Relaxed crystal structures

Ba12Pt5Ag (C2/m), relaxed in r2SCAN+rVV10:
{"group": "C2/m", "cell": {"a": 7.928, "b": 13.732, "c": 15.247, "beta": 100}, "sites": [["Ba", "4i", 0.1863, 0, 0.6163], ["Ba", "4i", 0.3712, 0, 0.1128], ["Ba", "8j", 0.1301, 0.1666, 0.8903], ["Ba", "8j", 0.2151, 0.3238, 0.6164], ["Pt", "2a", 0, 0, 0], ["Pt", "4g", 0, 0.3343, 0], ["Pt", "4h", 0, 0.1667, 0.5], ["Ag", "2d", 0, 0.5, 0.5]]}

Ba2Ag3Ga (Imm2), relaxed in r2SCAN+rVV10:
{"group": "Imm2", "cell": {"a": 4.746, "b": 8.986, "c": 8.136}, "sites": [["Ba", "4d", 0, 0.2523, 0], ["Ag", "2a", 0, 0, 0.3192], ["Ag", "2a", 0, 0, 0.6647], ["Ag", "2b", 0, 0.5, 0.3484], ["Ga", "2b", 0, 0.5, 0.6737]]}

Ba8AgGa2 (C2/m), relaxed in r2SCAN+rVV10:
{"group": "C2/m", "cell": {"a": 21.268, "b": 5.66, "c": 8.051, "beta": 103.04}, "sites": [["Ba", "4i", 0.0957, 0, 0.4385], ["Ba", "4i", 0.1672, 0, 0.9664], ["Ba", "4i", 0.2894, 0, 0.6795], ["Ba", "4i", 0.4572, 0, 0.1997], ["Ag", "2a", 0, 0, 0], ["Ga", "4i", 0.3078, 0, 0.2788]]}

Li3Ba3Ag2 (Cmcm), relaxed in r2SCAN+rVV10:
{"group": "Cmcm", "cell": {"a": 4.694, "b": 12.18, "c": 18.378}, "sites": [["Li", "4c", 0, 0.1476, 0.25], ["Li", "8f", 0, 0.1782, 0.5322], ["Ba", "4c", 0, 0.8447, 0.25], ["Ba", "8f", 0, 0.4445, 0.6052], ["Ag", "8f", 0, 0.267, 0.1131]]}

Li3Ag (Fm-3m), relaxed in r2SCAN+rVV10:
{"group": "Fm-3m", "cell": {"a": 6.416}, "sites": [["Ag", "4a", 0, 0, 0], ["Li", "4b", 0.5, 0.5, 0.5], ["Li", "8c", 0.25, 0.25, 0.25]]}

Ba4Ag3Zn (Pmm2), relaxed in r2SCAN+rVV10:
{"group": "Pmm2", "cell": {"a": 4.658, "b": 4.904, "c": 12.351}, "sites": [["Ba", "1a", 0, 0, 0], ["Ba", "1b", 0, 0.5, 0.2798], ["Ba", "1c", 0.5, 0, 0.5012], ["Ba", "1d", 0.5, 0.5, 0.779], ["Ag", "1a", 0, 0, 0.7047], ["Ag", "1b", 0, 0.5, 0.5747], ["Ag", "1c", 0.5, 0, 0.1978], ["Zn", "1d", 0.5, 0.5, 0.0805]]}

Ba3Ag2Au3 (Cmcm), relaxed in r2SCAN+rVV10:
{"group": "Cmcm", "cell": {"a": 4.806, "b": 11.675, "c": 16.27}, "sites": [["Ba", "4c", 0, 0.1262, 0.25], ["Ba", "8f", 0, 0.4055, 0.1011], ["Ag", "8f", 0, 0.2947, 0.5999], ["Au", "4c", 0, 0.834, 0.25], ["Au", "8f", 0, 0.1102, 0.0414]]}

Ba3Ag2Au3 (P-62m), relaxed in r2SCAN+rVV10:
{"group": "P-62m", "cell": {"a": 8.193, "c": 4.203}, "sites": [["Ba", "3g", 0.6722, 0, 0.5], ["Ag", "2c", "1/3", "2/3", 0], ["Au", "3f", 0.3266, 0, 0]]}

Ba8AgGa2 (C2/m), relaxed in r2SCAN+rVV10:
{"group": "C2/m", "cell": {"a": 9.101, "b": 14.184, "c": 8.04, "beta": 99.25}, "sites": [["Ba", "4i", 0.7159, 0, 0.1594], ["Ba", "4i", 0.1449, 0, 0.3222], ["Ba", "8j", 0.8728, 0.2843, 0.2535], ["Ag", "2d", 0, 0.5, 0.5], ["Ga", "4g", 0, 0.1293, 0]]}
